Relaxed structures: Cu7In3 with Pt on 14 of 28 Cu sites and Pb on 5 of 12 In sites

The cell and atoms relaxed within their starting symmetry. The learned potential PET-MAD chose the sites of any additives.

The crystal (Cu14In7Pb5Pt14), relaxed in r2SCAN:
40
Lattice="7.0055 0.1077 0.1439 0.1827 9.4613 0.0803 1.5639 3.1202 9.9737" pbc="T T T"
Pt 2.155 1.782 0.574
In 1.707 4.677 0.637
Cu 6.667 2.67 0.955
Pb 2.661 8.399 1.227
Pt 4.127 3.35 1.522
Cu 3.954 6.057 1.498
Cu 5.056 0.846 1.701
In 6.31 7.694 2.059
Pt 6.327 4.937 2.277
Cu 0.539 0.769 2.419
Cu 1.364 3.157 2.756
Pt 1.603 6.114 3.054
Cu 5.932 2.559 3.392
Pb 3.255 1.305 3.662
Pt 3.78 7.643 3.784
In 3.984 4.769 3.87
Pt 5.904 9.392 4.24
Cu 6.168 6.639 4.459
In 1.302 8.236 4.946
Pt 0.992 10.958 5.064
Pb 7.43 4.43 5.255
Cu 2.572 6.108 5.732
Pt 2.906 3.258 5.951
In 4.75 7.955 6.335
Pt 4.918 5.112 6.452
Pb 5.513 11.327 6.56
Cu 2.835 10.095 6.792
Pt 7.124 6.679 7.13
Cu 7.403 9.493 7.413
Cu 8.234 11.882 7.764
Pt 2.419 7.756 7.909
In 2.466 5.003 8.124
Cu 3.687 11.837 8.5
Cu 4.798 6.647 8.716
Pt 4.611 9.343 8.711
Pb 6.086 4.288 8.959
Cu 2.084 10.012 9.248
In 7.037 8.02 9.577
Pt 6.609 10.901 9.621
Pt 8.559 3.243 10.1
